Relaxed structures from a DFT study of an O vacancy holding one H in amorphous InGaZnO4 of low density (4.75 g/cm³)

They can include metastable forms and reference structures, such as a clean host or a free molecule. Learned potentials proposed many of the starting structures, and made any amorphous part.

A periodic cell (Ga24HIn24O95Zn24, charge -1), relaxed in HSE06:
168
Lattice="13.6523 0 0 0 13.6523 0 0 0 13.6523" pbc="T T T"
Zn 2.86 5.404 0.039
In 10.964 9.607 0.145
Zn 7.898 5.069 0.197
O 6.113 0.503 0.266
In 12.794 12.85 0.274
H 1.859 6.75 0.538
O 11.462 7.706 0.585
O 12.598 10.773 0.614
O 9.773 5.039 0.659
In 2.144 1.901 0.755
O 8.782 9.546 0.786
O 7.508 6.947 1.066
Zn 9.435 13.455 1.092
O 6.733 3.884 1.178
O 2.044 3.996 1.22
In 5.308 7.682 1.185
Ga 7.437 10.754 1.294
O 4.189 2.075 1.492
Ga 0.102 4.375 1.541
O 3.525 8.78 1.484
O 11.302 13.613 1.514
Zn 4.971 0.18 1.788
Ga 2.028 7.71 1.833
O 0.473 8.626 1.867
O 8.338 12.054 2.142
O 3.699 12.464 2.124
Ga 13.62 10.41 2.223
O 6.094 9.966 2.298
O 13.61 12.378 2.389
Ga 9.856 4.954 2.468
In 12.323 7.633 2.53
O 8.945 0.975 2.612
O 13.496 5.902 2.631
In 3.984 10.468 2.564
O 1.731 1.362 2.742
Zn 8.377 7.174 2.734
Zn 10.645 1.717 2.845
Ga 6.517 4.32 2.916
O 10.404 6.666 3.036
O 1.789 10.72 3.023
In 1.874 12.982 3.01
In 3.367 3.224 3.146
O 10.688 3.58 3.212
O 5.569 7.449 3.229
O 6.195 0.305 3.307
O 12.209 9.713 3.278
Zn 12.036 13.044 3.321
O 4.777 4.827 3.365
O 8.1 5.23 3.353
O 2.476 6.732 3.362
Ga 7.912 13.338 3.381
In 0.074 2.631 3.532
Zn 6.68 9.02 3.869
O 12.158 1.258 4
Ga 4.195 6.526 4.022
O 6.888 3.159 4.337
O 1.835 3.798 4.275
O 8.377 8.11 4.357
Ga 5.94 1.607 4.516
In 0.864 5.622 4.46
O 4.145 1.991 4.693
O 3.801 10.091 4.707
Ga 2.074 10.712 4.873
Zn 11.219 3.906 5.045
O 13.124 4.082 5.113
In 10.218 7.129 5.12
O 12.258 7.486 5.105
Zn 12.576 9.541 5.131
O 11.387 12.543 5.149
O 2.072 12.577 5.079
O 8.151 12.819 5.116
In 7.929 4.606 5.555
O 4.041 7.223 5.718
O 6.352 9.429 5.717
O 9.919 5.144 5.778
O 0.798 9.887 5.774
Ga 9.726 12.235 5.85
Ga 4.589 9.007 6.014
O 0.266 1.118 6.096
In 11.867 0.71 6.186
O 5.934 0.934 6.238
Zn 7.499 7.818 6.232
O 0.977 6.372 6.355
Ga 4.224 1.74 6.538
O 11.362 2.654 6.572
O 6.885 6.027 6.646
Ga 1.517 13.519 6.578
Zn 13.537 3.055 6.674
O 9.437 10.759 6.841
O 9.394 7.851 6.854
O 9.687 0.104 7.044
In 7.554 0.077 7.124
In 13.012 7.432 7.147
O 12.172 9.466 7.06
O 8.214 3.343 7.187
Zn 7.572 10.221 7.226
O 2.84 0.94 7.374
O 4.979 3.166 7.391
In 2.561 7.315 7.401
Zn 10.066 3.521 7.708
O 3.836 9.007 7.68
In 0.456 10.281 7.837
O 0.955 12.315 7.836
O 6.898 11.94 7.89
Ga 6.678 3.018 8.126
O 6.891 8.604 8.198
O 0.913 8.326 8.272
In 10.896 10.512 8.38
O 0.511 3.081 8.452
O 11.586 6.592 8.49
Ga 9.926 7.433 8.499
O 12.191 0.632 8.586
O 2.848 5.688 8.592
Zn 4.186 4.376 8.684
In 6.758 6.493 8.701
O 7.191 1.392 8.824
Zn 10.313 0.113 8.868
Zn 1.946 1.737 8.959
Zn 1.348 4.698 9.21
Zn 5.117 8.948 9.198
O 11.123 3.753 9.274
O 6.216 4.429 9.303
O 12.761 10.95 9.304
O 8.749 6.329 9.416
Zn 12.547 2.418 9.515
O 10.097 8.955 9.511
O 10.002 11.946 9.592
In 13.345 12.854 9.62
O 3.003 3.181 9.746
In 6.551 11.707 9.842
Ga 11.726 5.355 9.899
O 5.387 7.168 10.097
O 1.186 0.443 10.245
O 13.49 5.28 10.386
O 5.012 10.463 10.41
O 9.881 0.865 10.572
In 7.941 1.28 10.786
Ga 9.29 9.639 10.998
O 7.688 10.417 10.992
O 6.673 13.3 11.127
Zn 6.448 4.152 11.203
Ga 9.017 6.306 11.232
O 13.409 2.636 11.392
O 10.76 5.804 11.444
Ga 3.164 3.332 11.539
In 10.384 12.648 11.538
O 12.421 13.044 11.816
Ga 0.793 1.177 11.866
Zn 5.417 6.827 11.924
Ga 0.186 4.363 11.959
O 7.48 5.658 12.016
O 9.039 8.015 12.006
Zn 5.964 10.084 12.029
O 7.317 2.674 12.084
O 2.009 4.682 12.068
O 10.432 10.566 12.097
O 4.806 3.692 12.206
O 2.516 1.844 12.376
Ga 7.02 12.953 12.902
O 6.18 8.46 13.013
O 8.867 13.179 12.955
Zn 11.306 5.918 13.386
O 13.019 4.88 13.526
O 4.546 6.289 13.522
Ga 7.967 8.208 13.466
O 6.45 11.328 13.498
O 0.672 0.552 13.601
In 5.787 2.501 13.618

A periodic cell (Ga24HIn24O95Zn24, charge +1), relaxed in r2SCAN:
168
Lattice="13.6523 0 0 0 13.6523 0 0 0 13.6523" pbc="T T T"
Zn 3.272 5.111 0.048
In 10.913 9.596 0.037
Zn 7.768 5.136 0.157
In 12.768 12.795 0.202
O 6.111 0.537 0.296
O 11.47 7.703 0.446
O 9.645 5.085 0.548
O 12.48 10.78 0.647
O 8.839 9.577 0.761
In 1.897 1.841 0.939
O 7.474 7.024 1.048
Zn 9.529 13.622 1.012
O 6.595 3.967 1.142
In 5.311 7.748 1.178
Ga 7.61 10.884 1.292
H 2.81 4.341 1.381
O 11.407 0.043 1.51
O 4.097 2.058 1.481
O 3.647 8.999 1.541
Ga 12.908 4.334 1.651
O 0.48 8.619 1.653
Zn 4.961 0.231 1.82
O 0.253 2.856 1.818
O 8.512 12.225 2.086
Ga 13.51 10.357 2.2
O 3.789 12.432 2.22
Ga 9.885 4.989 2.342
In 12.357 7.592 2.356
Ga 2.115 8.477 2.41
O 6.362 10.077 2.382
O 9.104 1.2 2.54
O 0.005 12.245 2.472
Zn 10.905 1.795 2.623
O 13.383 5.802 2.644
O 11.248 3.771 2.657
Zn 8.448 7.213 2.656
In 4.361 10.55 2.723
O 1.924 1.171 2.945
Ga 6.576 4.362 2.903
O 10.45 6.697 2.905
In 1.928 12.794 3.028
In 3.562 3.297 3.139
O 1.813 10.345 3.106
O 6.303 0.417 3.242
O 8.203 5.211 3.239
O 5.544 7.603 3.243
O 12.232 9.556 3.304
Zn 12.099 13.089 3.328
Ga 8.062 13.538 3.308
O 4.874 4.95 3.431
O 2.46 6.986 3.454
Zn 6.849 9.009 3.884
O 12.197 1.335 3.999
In 0.464 2.324 3.975
O 1.939 3.895 4.128
Ga 4.224 6.62 4.064
O 6.941 3.196 4.323
O 8.484 8.05 4.334
In 0.854 5.668 4.442
Ga 6 1.634 4.53
O 4.205 2.043 4.711
O 3.925 10.086 4.772
Zn 11.364 3.833 4.864
In 10.343 7.088 5.029
Ga 2.16 10.578 4.96
O 8.246 12.959 5.04
O 13.242 4.003 5.091
O 12.408 7.33 5.127
Zn 12.67 9.394 5.142
O 2.098 12.439 5.096
O 11.473 12.56 5.124
O 10.009 5.036 5.408
In 7.991 4.624 5.54
O 6.464 9.437 5.714
O 4.122 7.219 5.794
O 0.891 9.711 5.83
Ga 9.782 12.272 5.781
O 0.383 1.163 5.96
Ga 4.72 8.989 6.085
In 11.929 0.72 6.201
O 5.973 0.951 6.242
Zn 7.631 7.845 6.239
O 1.062 6.266 6.405
O 11.406 2.698 6.519
Ga 1.568 13.49 6.547
Ga 4.264 1.747 6.559
O 6.94 6.06 6.593
O 9.477 10.77 6.741
Zn 13.427 3.195 6.816
O 9.513 7.741 6.796
O 9.782 0.15 6.994
O 12.211 9.394 7.046
In 7.639 0.137 7.099
O 8.256 3.385 7.203
In 13.077 7.345 7.196
Zn 7.628 10.258 7.215
O 2.857 0.936 7.366
O 4.979 3.168 7.45
In 2.617 7.303 7.457
O 3.88 9.039 7.708
Zn 10.084 3.363 7.754
O 6.972 11.986 7.842
O 0.923 12.313 7.784
In 0.479 10.23 7.861
Ga 6.702 3.059 8.153
O 6.948 8.65 8.187
O 0.945 8.271 8.341
In 10.915 10.515 8.306
O 12.243 0.65 8.528
O 0.505 3.075 8.514
O 11.609 6.505 8.496
Ga 9.969 7.392 8.483
In 6.725 6.527 8.648
Zn 4.162 4.363 8.742
O 2.836 5.682 8.704
Zn 10.343 0.148 8.831
O 7.254 1.431 8.818
Zn 1.96 1.728 8.959
Zn 5.17 9.046 9.21
O 11.151 3.656 9.284
O 6.188 4.472 9.316
Zn 1.319 4.712 9.299
O 12.761 10.934 9.291
O 8.717 6.333 9.357
O 10.097 8.955 9.441
O 9.997 11.976 9.504
Zn 12.579 2.358 9.631
In 13.368 12.843 9.598
O 2.964 3.168 9.831
In 6.613 11.794 9.807
Ga 11.705 5.281 9.912
O 5.363 7.246 10.036
O 1.215 0.44 10.252
O 5.055 10.562 10.398
O 9.918 0.92 10.522
O 13.449 5.193 10.492
In 7.975 1.36 10.807
Ga 9.287 9.653 10.918
O 7.721 10.495 10.993
O 6.697 13.371 11.13
Zn 6.283 4.249 11.231
Ga 8.916 6.337 11.177
O 10.649 5.788 11.362
O 13.392 2.547 11.494
In 10.37 12.669 11.466
Ga 3.025 3.312 11.625
O 12.428 13.064 11.754
Ga 0.817 1.084 11.917
Zn 5.404 6.982 11.863
O 7.152 2.736 12.04
O 7.359 5.752 11.985
O 9.028 8.047 11.973
Zn 5.987 10.205 12.028
O 10.452 10.595 11.994
Ga 0.086 4.292 12.098
O 4.634 3.852 12.344
O 1.895 4.618 12.332
O 2.447 1.86 12.56
Ga 7.043 13.027 12.904
O 8.899 13.311 12.909
O 6.17 8.567 12.995
Zn 11.13 5.99 13.244
O 4.471 6.505 13.439
Ga 7.946 8.283 13.43
O 12.693 4.813 13.536
O 6.535 11.391 13.531
O 0.769 0.302 13.608
In 5.688 2.509 13.614

A periodic cell (Ga24HIn24O95Zn24, charge +1), relaxed in HSE06:
168
Lattice="13.6523 0 0 0 13.6523 0 0 0 13.6523" pbc="T T T"
Zn 3.252 5.133 0.045
In 10.912 9.604 0.029
Zn 7.779 5.136 0.164
In 12.767 12.793 0.188
O 6.075 0.537 0.28
O 11.473 7.721 0.44
O 9.657 5.094 0.556
O 12.47 10.788 0.642
O 8.838 9.579 0.762
In 1.895 1.828 0.95
O 7.468 7.03 1.043
Zn 9.535 13.617 1.022
O 6.61 3.949 1.146
In 5.301 7.753 1.164
Ga 7.614 10.889 1.297
H 2.812 4.353 1.397
O 11.421 0.038 1.498
O 4.085 2.068 1.494
O 3.656 9.017 1.539
O 0.487 8.622 1.637
Ga 12.921 4.343 1.657
Zn 4.956 0.236 1.833
O 0.281 2.879 1.821
O 8.513 12.226 2.091
Ga 13.507 10.349 2.186
O 3.786 12.426 2.238
Ga 9.903 4.991 2.346
In 12.359 7.597 2.34
Ga 2.12 8.483 2.394
O 6.367 10.121 2.408
O 0.013 12.223 2.48
O 9.125 1.186 2.559
Zn 10.925 1.796 2.609
O 11.265 3.775 2.648
O 13.379 5.813 2.66
Zn 8.455 7.197 2.651
In 4.365 10.552 2.729
O 1.896 1.142 2.937
Ga 6.594 4.36 2.901
O 10.462 6.7 2.905
In 1.926 12.777 3.032
In 3.582 3.318 3.136
O 1.815 10.329 3.111
O 6.322 0.44 3.237
O 8.217 5.204 3.225
O 5.542 7.62 3.216
O 12.247 9.537 3.294
Zn 12.11 13.087 3.324
Ga 8.071 13.533 3.317
O 4.892 4.958 3.419
O 2.474 6.981 3.42
Zn 6.851 9.022 3.888
O 12.216 1.331 3.989
In 0.471 2.317 3.962
Ga 4.233 6.632 4.041
O 1.95 3.88 4.115
O 6.948 3.212 4.335
O 8.474 8.039 4.328
In 0.884 5.647 4.427
Ga 6.013 1.645 4.529
O 4.223 2.063 4.705
O 3.925 10.093 4.772
Zn 11.388 3.846 4.878
In 10.321 7.087 5.027
Ga 2.161 10.577 4.958
O 8.243 12.952 5.046
O 13.269 3.987 5.088
Zn 12.674 9.392 5.145
O 2.095 12.436 5.093
O 11.452 12.584 5.132
O 12.358 7.355 5.164
O 10.002 5.032 5.379
In 7.998 4.619 5.556
O 6.458 9.43 5.72
O 4.117 7.224 5.768
O 0.885 9.739 5.837
Ga 9.772 12.28 5.805
O 0.378 1.148 5.963
Ga 4.714 8.987 6.079
In 11.927 0.719 6.19
O 5.975 0.947 6.23
Zn 7.617 7.833 6.242
O 1.051 6.315 6.354
Ga 4.27 1.744 6.548
O 11.417 2.686 6.517
O 6.943 6.042 6.604
Ga 1.572 13.479 6.55
Zn 13.452 3.146 6.807
O 9.499 7.721 6.798
O 9.48 10.786 6.775
O 9.75 0.157 7.009
In 7.618 0.124 7.107
O 12.218 9.414 7.062
O 8.261 3.398 7.22
In 13.068 7.362 7.191
Zn 7.62 10.262 7.228
O 2.861 0.935 7.353
O 4.981 3.155 7.449
In 2.605 7.296 7.434
O 3.866 9.018 7.694
Zn 10.096 3.353 7.757
O 0.943 12.306 7.794
In 0.483 10.229 7.867
O 6.955 11.989 7.867
Ga 6.701 3.064 8.152
O 6.929 8.637 8.18
O 0.944 8.269 8.32
In 10.932 10.511 8.328
O 12.249 0.64 8.53
O 0.52 3.064 8.516
O 11.612 6.523 8.503
Ga 9.967 7.401 8.484
Zn 4.16 4.354 8.739
O 2.823 5.664 8.651
In 6.73 6.527 8.653
Zn 10.354 0.132 8.835
O 7.238 1.433 8.809
Zn 1.979 1.72 8.97
Zn 5.141 9.026 9.21
O 11.164 3.67 9.284
O 6.185 4.47 9.313
Zn 1.323 4.703 9.308
O 12.786 10.938 9.296
O 8.713 6.35 9.363
O 10.086 8.962 9.443
O 10.04 11.969 9.519
Zn 12.591 2.367 9.631
In 13.376 12.841 9.595
In 6.552 11.792 9.814
O 2.97 3.169 9.85
Ga 11.708 5.295 9.913
O 5.359 7.226 10.03
O 1.209 0.435 10.264
O 5.025 10.548 10.405
O 9.88 0.903 10.519
O 13.448 5.19 10.498
In 7.948 1.345 10.788
Ga 9.264 9.66 10.913
O 7.692 10.489 10.952
O 6.686 13.359 11.13
Zn 6.297 4.233 11.23
Ga 8.914 6.344 11.178
O 10.648 5.801 11.358
O 13.401 2.549 11.505
In 10.355 12.673 11.472
Ga 3.034 3.306 11.642
O 12.401 13.052 11.764
Ga 0.825 1.09 11.924
Zn 5.399 6.998 11.863
O 7.141 2.706 12.031
O 7.369 5.736 11.985
O 9.004 8.053 11.967
Zn 5.98 10.214 12.036
O 10.41 10.598 12.007
Ga 0.089 4.294 12.102
O 1.897 4.614 12.328
O 4.641 3.841 12.353
O 2.442 1.864 12.579
Ga 7.038 13.037 12.908
O 8.891 13.307 12.918
O 6.17 8.572 13.001
Zn 11.139 5.993 13.24
O 4.453 6.526 13.436
Ga 7.944 8.288 13.434
O 12.708 4.821 13.545
O 6.552 11.396 13.53
O 0.76 0.303 13.607
In 5.691 2.51 13.619

A periodic cell (Ga24HIn24O95Zn24, charge +1), relaxed in r2SCAN:
168
Lattice="13.6523 0 0 0 13.6523 0 0 0 13.6523" pbc="T T T"
Zn 7.801 5.151 0.167
In 12.704 12.779 0.232
O 6.097 0.582 0.294
O 11.375 7.654 0.389
O 0.478 3.419 0.533
O 9.677 5.019 0.62
In 1.901 1.847 0.747
O 12.436 10.745 0.654
O 8.823 9.605 0.758
O 7.504 7.029 1.045
In 5.282 7.733 1.14
Zn 9.476 13.566 1.066
O 6.544 4.045 1.164
Ga 7.54 10.872 1.276
O 4.005 2.071 1.428
O 2.767 4.762 1.363
O 3.601 8.958 1.532
O 0.463 8.585 1.565
O 11.344 13.648 1.561
Zn 4.887 0.235 1.754
Ga 0.984 4.675 1.784
O 8.407 12.19 2.131
In 12.338 7.54 2.232
Ga 13.49 10.309 2.188
O 3.676 12.465 2.175
O 6.277 10.057 2.345
Ga 9.898 4.926 2.42
Ga 2.066 8.442 2.404
O 13.584 12.196 2.488
O 8.964 1.136 2.551
O 13.498 5.849 2.591
Zn 8.493 7.222 2.655
In 4.275 10.566 2.664
O 1.53 1.275 2.756
Zn 10.716 1.757 2.803
Ga 6.536 4.445 2.931
In 1.817 12.903 2.944
In 3.493 3.466 2.982
O 10.496 6.653 2.962
O 10.891 3.627 3.123
O 1.757 10.305 3.061
O 6.151 0.423 3.238
O 5.511 7.582 3.211
O 8.171 5.269 3.307
O 12.263 9.436 3.31
Ga 7.902 13.507 3.319
Zn 12.032 13.045 3.352
O 1.518 3.945 3.519
O 4.832 4.981 3.534
O 2.377 7.023 3.556
Zn 6.809 8.989 3.85
O 12.159 1.28 4.028
Ga 4.169 6.672 4.084
In 0.33 2.293 4.172
O 6.89 3.217 4.295
O 8.505 8.102 4.313
Ga 5.847 1.721 4.452
O 4.036 2.191 4.628
In 0.605 5.829 4.588
O 3.887 10.125 4.735
Ga 2.118 10.617 4.891
Zn 11.301 3.866 4.99
O 2.028 12.487 5.001
In 10.366 7.083 5.066
Zn 12.721 9.295 5.14
O 8.129 12.959 5.057
O 12.485 7.195 5.204
O 11.395 12.576 5.158
O 13.255 4.033 5.263
In 7.973 4.653 5.524
O 9.997 5.105 5.705
O 6.43 9.465 5.676
O 4.107 7.252 5.823
O 0.907 9.716 5.814
Ga 9.691 12.315 5.793
O 0.341 1.165 6.012
Ga 4.683 9.036 6.065
O 5.836 0.999 6.151
Zn 7.666 7.915 6.216
In 11.867 0.722 6.256
Ga 4.182 1.85 6.505
O 1.091 6.242 6.532
Ga 1.553 13.482 6.513
O 11.4 2.709 6.594
O 6.953 6.131 6.553
O 9.436 10.799 6.74
O 9.556 7.846 6.796
In 7.518 0.213 7.039
O 9.677 0.202 6.981
Zn 13.333 3.287 7.026
O 12.223 9.335 7.033
O 8.198 3.381 7.17
Zn 7.577 10.32 7.191
O 2.817 0.964 7.293
O 4.952 3.298 7.307
In 13.09 7.324 7.333
In 2.652 7.305 7.547
Zn 10.029 3.491 7.731
O 3.866 9.087 7.704
O 0.896 12.306 7.731
In 0.493 10.227 7.837
O 6.92 12.049 7.824
Ga 6.63 3.114 8.106
O 6.957 8.705 8.158
In 10.899 10.497 8.259
O 0.975 8.297 8.399
O 12.171 0.655 8.518
Ga 9.96 7.402 8.479
O 11.595 6.506 8.58
In 6.705 6.561 8.589
O 0.524 3.128 8.662
Zn 4.108 4.353 8.713
Zn 10.253 0.158 8.809
O 7.119 1.468 8.781
O 2.801 5.682 8.835
Zn 1.933 1.71 8.936
Zn 5.191 9.114 9.174
O 12.745 10.905 9.243
O 11.11 3.668 9.277
O 6.157 4.509 9.29
O 8.686 6.357 9.334
O 10.085 8.968 9.434
O 10.036 11.978 9.489
In 13.295 12.825 9.536
Zn 1.284 4.827 9.596
Zn 12.533 2.369 9.683
O 3.257 2.89 9.708
In 6.576 11.864 9.792
Ga 11.665 5.256 9.997
O 5.362 7.304 9.965
O 1.136 0.402 10.183
O 5.045 10.604 10.386
O 9.829 0.919 10.504
O 13.354 5.128 10.652
In 7.896 1.422 10.751
Ga 9.262 9.702 10.883
O 7.713 10.579 10.97
O 6.664 13.422 11.137
Zn 6.264 4.279 11.204
Ga 8.87 6.378 11.156
O 10.553 5.748 11.403
O 13.296 2.455 11.534
Ga 3.087 3.108 11.473
In 10.336 12.694 11.462
Zn 5.511 7.082 11.785
O 12.403 13.078 11.766
Ga 0.713 0.968 11.874
O 1.936 4.535 11.912
O 8.988 8.092 11.937
O 7.166 2.795 12.048
O 7.337 5.778 11.993
Zn 5.987 10.254 12.012
O 10.439 10.614 11.973
O 4.611 3.801 12.288
Ga 0.096 4.114 12.295
O 2.444 1.691 12.388
Ga 7.036 13.064 12.904
O 8.89 13.275 12.944
O 6.192 8.63 13.003
H 12.65 5.097 13.179
Zn 3.29 5.192 13.238
Zn 11.137 5.869 13.256
O 4.536 6.566 13.296
Ga 7.953 8.299 13.433
O 6.481 11.439 13.526
O 0.745 0.23 13.594
In 5.697 2.558 13.622
In 10.88 9.58 13.647

A periodic cell (Ga24HIn24O95Zn24, charge +1), relaxed in HSE06:
168
Lattice="13.6523 0 0 0 13.6523 0 0 0 13.6523" pbc="T T T"
Zn 7.809 5.155 0.178
In 12.7 12.781 0.213
O 6.056 0.583 0.277
O 11.393 7.673 0.383
O 0.492 3.418 0.547
O 9.689 5.029 0.626
O 12.424 10.757 0.654
In 1.885 1.836 0.761
O 8.826 9.607 0.761
O 7.502 7.036 1.043
In 5.269 7.746 1.129
Zn 9.479 13.564 1.069
O 6.559 4.025 1.168
Ga 7.546 10.877 1.281
O 3.982 2.087 1.439
O 2.761 4.793 1.382
O 3.607 8.984 1.531
O 11.357 13.649 1.544
O 0.47 8.595 1.553
Zn 4.876 0.251 1.771
Ga 0.986 4.675 1.795
O 8.407 12.197 2.133
In 12.348 7.544 2.22
Ga 13.487 10.307 2.179
O 3.674 12.463 2.197
Ga 9.911 4.931 2.423
Ga 2.071 8.455 2.392
O 6.283 10.096 2.368
O 13.591 12.183 2.497
O 8.984 1.126 2.565
O 13.51 5.863 2.602
Zn 8.503 7.21 2.652
In 4.283 10.572 2.674
O 1.509 1.245 2.753
Zn 10.74 1.767 2.769
Ga 6.547 4.445 2.93
In 3.496 3.489 2.978
O 10.51 6.657 2.958
In 1.815 12.886 2.951
O 10.908 3.631 3.107
O 1.756 10.299 3.068
O 6.17 0.453 3.232
O 5.498 7.601 3.186
O 8.182 5.263 3.295
O 12.277 9.419 3.303
Zn 12.041 13.051 3.345
Ga 7.911 13.509 3.327
O 1.518 3.924 3.513
O 4.841 4.992 3.514
O 2.38 7.036 3.54
Zn 6.81 8.996 3.853
O 12.168 1.283 4.022
Ga 4.167 6.683 4.062
In 0.337 2.278 4.168
O 6.892 3.238 4.31
O 8.501 8.093 4.309
Ga 5.859 1.737 4.453
O 4.053 2.215 4.624
In 0.587 5.825 4.592
O 3.887 10.131 4.735
Ga 2.121 10.617 4.89
Zn 11.31 3.855 4.98
O 2.029 12.484 5.001
In 10.36 7.077 5.059
Zn 12.732 9.29 5.142
O 8.125 12.953 5.061
O 12.467 7.198 5.221
O 11.375 12.601 5.163
O 13.268 4.017 5.256
In 7.979 4.655 5.534
O 9.993 5.101 5.659
O 6.425 9.455 5.681
O 4.098 7.254 5.801
O 0.901 9.743 5.821
Ga 9.682 12.322 5.811
O 0.337 1.15 6.004
O 5.839 0.999 6.141
Ga 4.679 9.028 6.059
In 11.867 0.717 6.248
Zn 7.664 7.906 6.219
Ga 4.186 1.847 6.493
O 1.074 6.27 6.513
Ga 1.556 13.474 6.514
O 11.401 2.694 6.586
O 6.959 6.118 6.566
O 9.559 7.822 6.792
O 9.439 10.813 6.767
In 7.495 0.193 7.044
O 9.644 0.202 6.995
Zn 13.338 3.252 7.013
O 12.225 9.344 7.042
O 8.201 3.404 7.186
Zn 7.568 10.325 7.199
O 2.819 0.965 7.279
O 4.95 3.28 7.317
In 13.084 7.342 7.334
In 2.642 7.301 7.531
Zn 10.036 3.465 7.74
O 3.859 9.063 7.693
O 0.915 12.302 7.74
In 0.496 10.23 7.841
O 6.899 12.049 7.845
Ga 6.631 3.116 8.104
O 6.949 8.693 8.15
In 10.907 10.492 8.275
O 0.976 8.303 8.38
O 12.175 0.64 8.511
Ga 9.964 7.408 8.48
O 11.603 6.521 8.585
In 6.718 6.563 8.593
O 0.529 3.111 8.653
Zn 4.112 4.347 8.72
Zn 10.261 0.138 8.812
O 7.113 1.468 8.769
O 2.794 5.675 8.795
Zn 1.95 1.7 8.943
Zn 5.17 9.09 9.176
O 12.759 10.915 9.235
O 11.125 3.677 9.277
O 6.158 4.506 9.289
O 8.689 6.372 9.34
O 10.079 8.972 9.436
O 10.065 11.967 9.503
In 13.299 12.824 9.534
Zn 1.29 4.809 9.58
Zn 12.546 2.377 9.689
O 3.238 2.907 9.733
In 6.526 11.853 9.8
Ga 11.674 5.265 9.997
O 5.373 7.285 9.964
O 1.134 0.391 10.192
O 5.02 10.588 10.393
O 9.793 0.899 10.499
O 13.362 5.116 10.648
In 7.871 1.401 10.734
Ga 9.245 9.702 10.881
O 7.689 10.563 10.934
O 6.653 13.405 11.135
Zn 6.278 4.265 11.205
Ga 8.872 6.382 11.158
O 10.558 5.759 11.396
O 13.313 2.451 11.543
Ga 3.093 3.114 11.498
In 10.316 12.693 11.466
Zn 5.519 7.092 11.79
O 12.368 13.06 11.773
Ga 0.74 0.974 11.877
O 1.94 4.534 11.931
O 8.971 8.092 11.936
O 7.149 2.761 12.034
O 7.35 5.764 11.993
Zn 5.979 10.261 12.022
O 10.4 10.613 11.987
O 4.617 3.8 12.305
Ga 0.107 4.112 12.295
O 2.449 1.696 12.409
Ga 7.025 13.074 12.907
O 8.877 13.279 12.947
O 6.196 8.635 13.012
H 12.676 5.096 13.186
Zn 11.141 5.88 13.249
Zn 3.284 5.21 13.255
O 4.524 6.589 13.294
Ga 7.953 8.305 13.44
O 6.498 11.443 13.526
O 0.74 0.225 13.585
In 5.699 2.558 13.624
In 10.883 9.589 13.643
